Relaxed structures: Fm-3m NbN(100) on Fm-3m HfO2(111)

6 cells of NbN(100) on 5 of HfO2(111), with [01-1] along [1-21]; the film is strained by −0.9% and −4.7% in the plane and +1.2% along its normal. The learned potential PET-MAD placed the film on the substrate, for up to three pairs of terminations. DFT then relaxed up to 6 Å on each side of the interface, with the rest of the substrate held and the rest of the film rigid, and the same atoms of each slab alone.

The interface (35 Hf, 36 N, 36 Nb and 70 O atoms), relaxed in r2SCAN+rVV10:
177
Lattice="0 6.1702 0 -8.9059 -3.0851 0 0 0 46.08" pbc="T T F"
O -8.904 -1.029 6.724
O -5.342 -1.029 6.724
O -7.123 2.056 6.724
O -3.56 2.056 6.724
O -1.779 5.142 6.724
Hf -7.128 -0.006 7.522
Hf -3.565 -0.006 7.522
Hf -5.346 3.079 7.522
Hf -1.784 3.079 7.522
Hf -0.003 6.164 7.522
O -7.124 -2.058 8.255
O -8.905 1.027 8.255
O -5.343 1.027 8.255
O -1.78 1.027 8.255
O -3.561 4.112 8.255
O -7.125 -0.002 9.656
O -3.562 -0.002 9.656
O -5.343 3.083 9.656
O -1.781 3.083 9.656
O 0 6.168 9.656
Hf -7.131 -2.059 10.398
Hf -5.35 1.026 10.398
Hf -1.787 1.026 10.398
Hf -3.569 4.111 10.398
Hf -0.006 4.111 10.398
O -5.344 -1.03 11.126
O -7.125 2.055 11.126
O -3.563 2.055 11.126
O 0 2.055 11.126
O -1.782 5.14 11.126
O -7.125 -2.057 12.593
O -5.343 1.028 12.593
O -1.781 1.028 12.593
O -3.562 4.114 12.593
O 0 4.114 12.593
Hf -5.343 -1.028 13.321
Hf -7.125 2.057 13.321
Hf -3.562 2.057 13.321
Hf 0 2.057 13.321
Hf -1.781 5.142 13.321
O -7.125 0 14.048
O -3.562 0 14.048
O 0 0 14.048
O -5.343 3.085 14.048
O -1.781 3.085 14.048
O -5.343 -1.028 15.502
O -7.125 2.057 15.502
O -3.562 2.057 15.502
O 0 2.057 15.502
O -1.781 5.142 15.502
Hf -7.125 0 16.229
Hf -3.562 0 16.229
Hf 0 0 16.229
Hf -5.343 3.085 16.229
Hf -1.781 3.085 16.229
O -7.125 -2.057 16.956
O -5.343 1.028 16.956
O -1.781 1.028 16.956
O -3.562 4.114 16.956
O 0 4.114 16.956
O -7.125 0 18.411
O -3.562 0 18.411
O 0 0 18.411
O -5.343 3.085 18.411
O -1.781 3.085 18.411
Hf -7.125 -2.057 19.138
Hf -5.343 1.028 19.138
Hf -1.781 1.028 19.138
Hf -3.562 4.114 19.138
Hf 0 4.114 19.138
O -5.343 -1.028 19.865
O -7.125 2.057 19.865
O -3.562 2.057 19.865
O 0 2.057 19.865
O -1.781 5.142 19.865
O -5.372 1.073 21.28
O -3.571 4.102 21.287
O -7.143 -2.007 21.392
O -8.711 0.887 21.41
O -1.819 1.028 21.351
Hf -5.347 -0.978 21.977
Hf -0.067 1.979 22.029
Hf -3.584 2.05 22.083
Hf -1.912 5.159 22.131
Hf -7.12 2.01 22.15
O -0.076 6.082 22.737
O -3.678 -0.034 22.817
O -1.794 3.104 22.754
O -5.276 3.167 22.814
O -6.676 0.073 23.189
O -8.836 -1.019 24.102
O -3.503 2.132 24.243
O -7.128 2.403 24.237
O -1.854 5.166 24.214
Hf -5.281 2.849 24.882
Hf -1.673 3.022 24.904
Hf -0.088 6.123 24.912
O -5.28 -1.362 25.178
Hf -7.131 -0.202 25.361
Hf -3.511 -0.171 25.502
O -8.766 1.069 25.77
O -5.346 1.074 25.834
O -1.829 1.091 25.835
O -7.878 -1.966 26.089
O -2.818 4.112 26.102
N -6.803 -0.255 27.59
N -3.791 -0.248 27.592
N -6.749 2.767 28.028
N -3.877 2.75 28.038
N -0.894 2.762 27.997
N -0.811 5.843 27.993
Nb -8.191 -1.844 28.196
Nb -5.317 -1.756 28.19
Nb -8.332 1.185 28.183
Nb -5.326 1.21 28.164
Nb -2.267 1.204 28.197
Nb -2.425 4.29 28.212
Nb -6.775 -0.286 30.143
Nb -3.808 -0.298 30.151
Nb -6.822 2.735 30.206
Nb -3.797 2.761 30.208
Nb -0.81 2.818 30.204
Nb -0.885 5.862 30.194
N -5.291 1.252 30.41
N -2.309 1.261 30.447
N -5.311 4.286 30.366
N -8.282 -1.853 30.46
N -8.28 1.247 30.468
N -2.334 4.306 30.5
N -6.79 -0.309 32.295
N -3.819 -0.312 32.293
N -6.756 2.776 32.581
N -3.85 2.775 32.586
N -0.889 2.769 32.578
N -0.811 5.864 32.571
Nb -8.232 -1.813 32.8
Nb -5.301 -1.781 32.81
Nb -8.237 1.195 32.814
Nb -5.305 1.16 32.805
Nb -2.377 1.189 32.811
Nb -2.371 4.358 32.804
N -8.269 -1.856 34.929
Nb -6.784 -0.314 34.929
Nb -3.816 -0.314 34.929
N -8.269 1.229 34.929
N -5.3 1.229 34.929
N -2.331 1.229 34.929
Nb -6.784 2.771 34.929
Nb -3.816 2.771 34.929
Nb -0.847 2.771 34.929
N -5.3 4.314 34.929
N -2.331 4.314 34.929
Nb -0.847 5.856 34.929
N -6.783 -0.314 37.108
N -3.814 -0.313 37.108
N -6.783 2.772 37.108
N -3.814 2.772 37.108
N -0.846 2.772 37.108
N -0.846 5.857 37.108
Nb -8.268 -1.856 37.331
Nb -8.268 1.23 37.331
Nb -5.299 1.23 37.331
Nb -2.331 1.23 37.331
Nb -5.299 4.315 37.331
Nb -2.331 4.315 37.331
Nb -6.777 -0.321 39.268
Nb -3.808 -0.321 39.268
Nb -6.777 2.764 39.268
Nb -3.808 2.764 39.268
Nb -0.84 2.764 39.268
Nb -0.84 5.849 39.268
N -8.261 -1.862 39.569
N -8.261 1.223 39.569
N -5.292 1.223 39.569
N -2.324 1.223 39.569
N -5.292 4.308 39.569
N -2.324 4.308 39.569

The strained slab of Fm-3m NbN(100) alone (36 N and 36 Nb atoms), relaxed in r2SCAN+rVV10:
72
Lattice="0 6.1702 0 -8.9059 -3.0851 0 0 0 25.6" pbc="T T F"
N -6.83 -0.326 6.885
N -3.861 -0.326 6.885
N -6.829 2.759 6.885
N -3.861 2.759 6.886
N -0.892 2.759 6.886
N -0.892 5.845 6.885
Nb -8.313 -1.868 7.253
Nb -8.314 1.217 7.253
Nb -5.345 1.216 7.253
Nb -2.377 1.217 7.254
Nb -5.346 4.302 7.253
Nb -2.376 4.302 7.253
Nb -6.829 -0.328 9.206
Nb -3.861 -0.325 9.207
Nb -6.83 2.76 9.207
Nb -3.861 2.757 9.207
Nb -0.893 2.76 9.207
Nb -0.892 5.842 9.207
N -8.316 -1.869 9.416
N -8.312 1.216 9.416
N -5.347 1.216 9.416
N -2.374 1.216 9.416
N -5.343 4.302 9.416
N -2.379 4.301 9.416
N -6.832 -0.329 11.483
N -3.859 -0.324 11.483
N -6.827 2.761 11.483
N -3.863 2.756 11.484
N -0.89 2.761 11.483
N -0.894 5.841 11.483
Nb -8.315 -1.871 11.811
Nb -8.312 1.218 11.811
Nb -5.347 1.214 11.811
Nb -2.375 1.218 11.811
Nb -5.344 4.304 11.811
Nb -2.378 4.3 11.811
N -8.312 -1.874 13.914
Nb -6.828 -0.332 13.914
Nb -3.86 -0.332 13.914
N -8.312 1.211 13.914
N -5.344 1.211 13.914
N -2.375 1.211 13.914
Nb -6.828 2.754 13.914
Nb -3.86 2.754 13.914
Nb -0.891 2.754 13.914
N -5.344 4.296 13.914
N -2.375 4.296 13.914
Nb -0.891 5.839 13.914
N -6.827 -0.331 16.093
N -3.858 -0.331 16.093
N -6.827 2.754 16.093
N -3.858 2.754 16.093
N -0.89 2.754 16.093
N -0.89 5.839 16.093
Nb -8.312 -1.873 16.317
Nb -8.312 1.212 16.317
Nb -5.343 1.212 16.317
Nb -2.374 1.212 16.317
Nb -5.343 4.297 16.317
Nb -2.374 4.297 16.317
Nb -6.821 -0.339 18.253
Nb -3.852 -0.339 18.253
Nb -6.821 2.747 18.253
Nb -3.852 2.746 18.253
Nb -0.883 2.747 18.253
Nb -0.883 5.832 18.253
N -8.305 -1.88 18.554
N -8.305 1.205 18.554
N -5.336 1.205 18.554
N -2.368 1.205 18.554
N -5.336 4.29 18.554
N -2.368 4.29 18.554
